Relaxed structures: R-3c Al2O3(01-12) on Cmcm InI(001)

4 cells of Al2O3(01-12) on 3 of InI(001), with [20-2-1] along [1-10]; the film is strained by −0.7% and −4.7% in the plane and +2.7% along its normal. The learned potential PET-MAD placed the film on the substrate, for up to three pairs of terminations. DFT then relaxed up to 6 Å on each side of the interface, with the rest of the substrate held and the rest of the film rigid, and the same atoms of each slab alone.

The interface (80 Al, 30 I, 30 In and 120 O atoms), relaxed in r2SCAN+rVV10:
260
Lattice="-2.426 6.3142 0 -12.1298 -6.3142 0 0 0 53.76" pbc="T T F"
I -9.709 -4.685 6.86
I -7.283 1.629 6.86
I -2.431 1.629 6.86
In -9.713 -1.51 6.965
In -4.861 -1.51 6.965
In -2.435 4.804 6.965
In -12.116 -5.138 9.111
In -9.69 1.176 9.111
In -4.838 1.176 9.111
I -12.134 -1.931 9.207
I -7.282 -1.931 9.207
I -4.856 4.383 9.207
I -9.704 -4.467 11.601
In -9.704 -1.259 11.601
In -4.852 -1.259 11.601
I -7.278 1.847 11.601
I -2.426 1.847 11.601
In -2.426 5.055 11.601
In -12.13 -5.055 13.957
I -12.13 -1.847 13.957
I -7.278 -1.847 13.957
In -9.704 1.259 13.957
In -4.852 1.259 13.957
I -4.852 4.467 13.957
I -9.704 -4.467 16.312
In -9.704 -1.259 16.312
In -4.852 -1.259 16.312
I -7.278 1.847 16.312
I -2.426 1.847 16.312
In -2.426 5.055 16.312
In -12.13 -5.055 18.668
I -12.13 -1.847 18.668
I -7.278 -1.847 18.668
In -9.704 1.259 18.668
In -4.852 1.259 18.668
I -4.852 4.467 18.668
I -9.704 -4.467 21.023
In -9.704 -1.259 21.023
In -4.852 -1.259 21.023
I -7.278 1.847 21.023
I -2.426 1.847 21.023
In -2.426 5.055 21.023
In -12.13 -5.055 23.379
I -12.13 -1.847 23.379
I -7.278 -1.847 23.379
In -9.704 1.259 23.379
In -4.852 1.259 23.379
I -4.852 4.467 23.379
In -2.393 4.981 25.607
I -9.677 -4.351 25.655
I -2.471 1.837 25.711
In -9.77 -1.195 25.756
In -4.988 -1.161 25.806
I -7.339 1.926 25.813
In -9.673 1.387 27.867
In -11.956 -5.529 28.064
I -7.527 -1.757 28.101
I -12.09 -1.629 28.074
I -4.644 4.542 28.109
In -4.574 1.291 28.377
O -11.554 -5.655 30.421
O -3.644 2.197 30.369
O -9.87 -3.593 30.483
O -5.494 -2.503 30.527
O -9.761 -0.92 30.541
O -3.83 -0.395 30.526
O -8.042 1.143 30.504
O -1.994 4.303 30.545
Al -8.675 -2.26 30.779
Al -12.897 -0.712 30.83
Al -3.697 4.006 30.753
Al -11.536 -3.871 30.924
Al -5.502 -0.764 30.934
Al -9.736 0.826 30.899
Al -6.905 2.473 30.933
Al -2.623 0.89 30.973
O -7.672 -3.758 31.477
O -11.921 -2.185 31.532
O -7.263 -1.202 31.529
O -1.615 -0.597 31.499
O -11.523 0.379 31.498
O -5.849 0.989 31.502
O -1.192 1.944 31.489
O -5.434 3.51 31.468
Al -9.35 -4.274 32.267
Al -6.391 -2.704 32.29
Al -3.292 -1.158 32.286
Al -10.592 -1.127 32.275
Al -7.555 0.434 32.297
Al -0.296 0.446 32.294
Al -4.568 2.054 32.317
Al -1.509 3.623 32.265
O -11.126 -4.481 32.673
O -9.393 -2.411 32.689
O -5.048 -1.311 32.708
O -13.647 -0.814 32.685
O -9.309 0.285 32.703
O -3.344 0.772 32.698
O -7.586 2.336 32.705
O -3.269 3.401 32.66
O -8.699 -4.46 34.012
O -12.956 -2.884 34.005
O -6.976 -2.396 34.023
O -2.628 -1.301 34.007
O -11.219 -0.817 34.015
O -6.874 0.277 34.017
O -0.917 0.766 34.011
O -5.169 2.349 34.025
Al -11.751 -4.171 34.377
Al -8.742 -2.591 34.379
Al -12.977 -1.011 34.375
Al -5.687 -1.021 34.394
Al -9.938 0.559 34.389
Al -2.67 0.568 34.393
Al -6.926 2.143 34.4
Al -3.859 3.718 34.378
O -10.441 -3.116 35.134
O -9.015 -0.936 35.139
O -4.37 0.044 35.134
O -13.265 0.644 35.132
O -8.618 1.621 35.139
O -2.955 2.223 35.135
O -7.196 3.801 35.142
O -2.555 4.779 35.129
Al -9.525 -4.61 35.88
Al -6.47 -3.039 35.878
Al -10.716 -1.46 35.878
Al -3.461 -1.453 35.88
Al -7.706 0.126 35.88
Al -0.405 0.118 35.878
Al -4.651 1.697 35.878
Al -1.641 3.283 35.88
O -12.573 -4.325 36.228
O -8.232 -3.233 36.226
O -12.477 -1.655 36.226
O -6.508 -1.168 36.228
O -2.167 -0.076 36.226
O -10.753 0.41 36.228
O -6.413 1.502 36.226
O -4.688 3.567 36.228
O -10.137 -4.299 37.597
O -10.041 -1.629 37.593
O -4.072 -1.142 37.597
O -14.287 -0.05 37.593
O -8.317 0.437 37.597
O -3.976 1.528 37.593
O -8.222 3.107 37.593
O -2.252 3.594 37.597
Al -11.899 -4.494 37.943
Al -8.843 -2.923 37.943
Al -13.088 -1.344 37.943
Al -5.834 -1.337 37.943
Al -10.08 0.242 37.943
Al -2.778 0.234 37.943
Al -7.023 1.813 37.943
Al -4.015 3.399 37.943
O -12.175 -2.84 38.694
O -7.532 -1.862 38.693
O -11.777 -0.284 38.693
O -6.11 0.317 38.694
O -1.467 1.295 38.693
O -10.355 1.896 38.694
O -5.713 2.873 38.693
O -4.29 5.053 38.694
Al -9.628 -4.944 39.443
Al -6.618 -3.358 39.444
Al -10.864 -1.779 39.444
Al -3.563 -1.787 39.443
Al -7.809 -0.208 39.443
Al -0.554 -0.201 39.444
Al -4.799 1.378 39.444
Al -1.744 2.949 39.443
O -11.39 -5.138 39.791
O -9.666 -3.073 39.793
O -5.325 -1.981 39.791
O -13.911 -1.495 39.793
O -9.57 -0.403 39.791
O -3.601 0.084 39.793
O -7.846 1.662 39.793
O -3.506 2.755 39.791
O -7.23 -3.046 41.161
O -11.475 -1.468 41.161
O -7.134 -0.376 41.158
O -1.165 0.111 41.161
O -11.38 1.202 41.158
O -5.41 1.689 41.161
O -1.069 2.781 41.158
O -5.315 4.359 41.158
Al -12.001 -4.827 41.508
Al -8.992 -3.242 41.508
Al -13.238 -1.663 41.508
Al -5.936 -1.67 41.508
Al -10.181 -0.092 41.508
Al -2.927 -0.085 41.508
Al -7.173 1.494 41.508
Al -4.116 3.065 41.508
O -10.69 -3.767 42.257
O -9.268 -1.587 42.258
O -4.625 -0.61 42.257
O -13.513 -0.009 42.258
O -8.87 0.969 42.257
O -3.203 1.57 42.258
O -7.448 3.148 42.258
O -2.806 4.126 42.257
Al -10.968 -2.111 43.006
Al -7.955 -0.526 43.007
Al -4.903 1.046 43.006
Al -12.201 1.053 43.007
Al -9.149 2.624 43.006
Al -1.891 2.631 43.007
Al -6.136 4.21 43.007
Al -3.084 5.782 43.006
O -8.481 -3.89 43.374
O -12.726 -2.312 43.374
O -6.766 -1.822 43.376
O -2.416 -0.733 43.374
O -11.012 -0.244 43.376
O -6.661 0.845 43.374
O -0.702 1.335 43.376
O -4.947 2.913 43.376
O -10.399 -4.969 44.696
O -10.296 -2.302 44.692
O -4.334 -1.812 44.696
O -8.579 -0.233 44.696
O -4.231 0.855 44.692
O -8.476 2.434 44.692
O -2.514 2.924 44.696
O -2.411 5.591 44.692
Al -12.166 -5.141 45.11
Al -9.079 -3.583 45.112
Al -13.325 -2.004 45.112
Al -6.101 -1.984 45.11
Al -10.346 -0.405 45.11
Al -3.015 -0.426 45.112
Al -7.26 1.153 45.112
Al -4.281 2.752 45.11
O -12.434 -3.495 45.896
O -7.781 -2.523 45.902
O -12.027 -0.945 45.902
O -6.369 -0.338 45.896
O -1.716 0.634 45.902
O -10.614 1.241 45.896
O -5.962 2.212 45.902
O -4.549 4.398 45.896
Al -10.983 -2.448 46.475
Al -8.169 -0.791 46.477
Al -4.918 0.71 46.475
Al -12.415 0.787 46.477
Al -9.164 2.288 46.475
Al -2.104 2.366 46.477
Al -6.35 3.944 46.477
Al -3.099 5.445 46.475
O -11.657 -5.856 46.889
O -9.951 -3.788 46.903
O -5.592 -2.699 46.889
O -9.838 -1.12 46.889
O -3.886 -0.631 46.903
O -8.132 0.948 46.903
O -3.773 2.037 46.889
O -2.067 4.105 46.903

The strained slab of R-3c Al2O3(01-12) alone (80 Al and 120 O atoms), relaxed in r2SCAN+rVV10:
200
Lattice="-2.426 6.3142 0 -12.1298 -6.3142 0 0 0 30.24" pbc="T T F"
O -11.584 -5.643 6.915
O -9.876 -3.575 6.929
O -5.519 -2.486 6.915
O -9.764 -0.907 6.915
O -3.811 -0.418 6.929
O -8.056 1.16 6.928
O -3.699 2.25 6.915
O -1.992 4.318 6.929
Al -11.545 -3.9 7.336
Al -8.728 -2.245 7.337
Al -12.974 -0.667 7.337
Al -5.48 -0.743 7.336
Al -9.726 0.836 7.336
Al -2.663 0.912 7.337
Al -6.909 2.49 7.337
Al -3.661 3.993 7.336
O -7.687 -3.749 7.918
O -11.932 -2.171 7.918
O -7.282 -1.197 7.923
O -1.622 -0.592 7.918
O -11.527 0.381 7.923
O -5.867 0.986 7.918
O -1.216 1.96 7.923
O -5.463 3.538 7.923
Al -9.369 -4.284 8.703
Al -6.386 -2.686 8.701
Al -10.631 -1.108 8.701
Al -3.305 -1.127 8.703
Al -7.55 0.452 8.703
Al -0.321 0.471 8.701
Al -4.566 2.05 8.701
Al -1.485 3.609 8.703
O -11.134 -4.454 9.119
O -9.414 -2.386 9.12
O -5.069 -1.296 9.119
O -13.66 -0.808 9.12
O -9.315 0.282 9.119
O -3.35 0.771 9.12
O -7.595 2.35 9.12
O -3.25 3.439 9.119
O -8.707 -4.45 10.436
O -12.952 -2.871 10.436
O -6.988 -2.382 10.438
O -2.641 -1.292 10.436
O -11.234 -0.803 10.438
O -6.887 0.287 10.436
O -0.924 0.775 10.438
O -5.169 2.354 10.438
Al -11.76 -4.166 10.81
Al -8.746 -2.581 10.811
Al -12.991 -1.002 10.811
Al -5.695 -1.008 10.81
Al -9.94 0.57 10.81
Al -2.681 0.576 10.81
Al -6.926 2.155 10.811
Al -3.875 3.727 10.81
O -10.446 -3.105 11.56
O -9.026 -0.926 11.561
O -4.381 0.052 11.56
O -13.271 0.652 11.562
O -8.626 1.631 11.56
O -2.961 2.231 11.562
O -7.207 3.81 11.561
O -2.561 4.788 11.56
Al -9.534 -4.601 12.303
Al -6.479 -3.029 12.301
Al -10.724 -1.451 12.301
Al -3.469 -1.444 12.303
Al -7.714 0.135 12.303
Al -0.414 0.128 12.301
Al -4.659 1.706 12.301
Al -1.649 3.292 12.303
O -8.24 -3.224 12.649
O -12.486 -1.645 12.649
O -2.175 -0.067 12.649
O -6.421 1.512 12.649
O -12.581 -4.316 12.651
O -6.516 -1.159 12.651
O -10.761 0.42 12.651
O -4.697 3.577 12.651
O -10.145 -4.289 14.02
O -10.049 -1.619 14.016
O -4.08 -1.132 14.02
O -14.295 -0.041 14.016
O -8.325 0.446 14.02
O -3.985 1.538 14.016
O -8.23 3.117 14.016
O -2.261 3.604 14.02
Al -11.908 -4.485 14.366
Al -8.851 -2.913 14.366
Al -13.096 -1.335 14.366
Al -5.843 -1.327 14.366
Al -2.786 0.244 14.366
Al -10.088 0.251 14.366
Al -7.031 1.822 14.366
Al -4.023 3.408 14.366
O -12.183 -2.83 15.117
O -7.54 -1.853 15.116
O -11.786 -0.274 15.116
O -6.118 0.327 15.117
O -1.475 1.304 15.116
O -10.364 1.905 15.117
O -5.721 2.883 15.116
O -4.299 5.062 15.117
Al -9.636 -4.934 15.865
Al -6.627 -3.348 15.867
Al -10.872 -1.77 15.867
Al -3.571 -1.777 15.865
Al -7.817 -0.199 15.865
Al -0.562 -0.191 15.867
Al -4.807 1.387 15.867
Al -1.752 2.958 15.865
O -11.398 -5.129 16.214
O -9.674 -3.064 16.216
O -5.333 -1.972 16.214
O -13.919 -1.485 16.216
O -9.579 -0.393 16.214
O -3.609 0.093 16.216
O -7.854 1.672 16.216
O -3.514 2.764 16.214
O -7.238 -3.037 17.584
O -11.483 -1.458 17.584
O -7.142 -0.367 17.581
O -1.173 0.12 17.584
O -11.388 1.212 17.581
O -5.418 1.699 17.584
O -1.077 2.79 17.581
O -5.323 4.369 17.581
Al -12.009 -4.818 17.931
Al -9 -3.232 17.931
Al -13.246 -1.654 17.931
Al -5.944 -1.661 17.931
Al -10.189 -0.082 17.931
Al -2.936 -0.075 17.931
Al -7.181 1.503 17.931
Al -4.124 3.075 17.931
O -10.698 -3.757 18.68
O -9.276 -1.578 18.681
O -4.633 -0.6 18.68
O -13.521 0.001 18.681
O -8.879 0.978 18.68
O -3.211 1.579 18.681
O -7.457 3.158 18.681
O -2.814 4.135 18.68
Al -10.976 -2.102 19.429
Al -7.964 -0.516 19.43
Al -12.209 1.062 19.43
Al -4.911 1.055 19.429
Al -9.157 2.634 19.429
Al -1.899 2.641 19.43
Al -6.144 4.22 19.43
Al -3.092 5.791 19.429
O -8.489 -3.881 19.797
O -12.734 -2.302 19.797
O -6.775 -1.813 19.799
O -2.424 -0.724 19.797
O -11.02 -0.234 19.799
O -6.669 0.855 19.797
O -0.71 1.344 19.799
O -4.955 2.923 19.799
O -10.407 -4.959 21.119
O -10.304 -2.292 21.115
O -4.342 -1.802 21.119
O -8.587 -0.223 21.119
O -4.239 0.865 21.115
O -8.484 2.443 21.115
O -2.522 2.934 21.119
O -2.419 5.6 21.115
Al -12.174 -5.132 21.533
Al -9.088 -3.574 21.535
Al -13.333 -1.995 21.535
Al -6.109 -1.974 21.533
Al -10.354 -0.396 21.533
Al -3.023 -0.417 21.535
Al -7.268 1.162 21.535
Al -4.289 2.761 21.533
O -12.442 -3.485 22.319
O -7.789 -2.514 22.325
O -12.035 -0.935 22.325
O -6.377 -0.328 22.319
O -1.724 0.643 22.325
O -10.622 1.25 22.319
O -5.97 2.222 22.325
O -4.557 4.407 22.319
Al -10.992 -2.438 22.898
Al -8.178 -0.782 22.9
Al -4.927 0.719 22.898
Al -12.423 0.797 22.9
Al -9.172 2.297 22.898
Al -2.113 2.375 22.9
Al -6.358 3.954 22.9
Al -3.107 5.455 22.898
O -11.665 -5.846 23.311
O -9.96 -3.778 23.326
O -5.6 -2.689 23.311
O -9.846 -1.111 23.311
O -3.895 -0.621 23.326
O -8.14 0.957 23.326
O -3.781 2.046 23.311
O -2.075 4.114 23.326
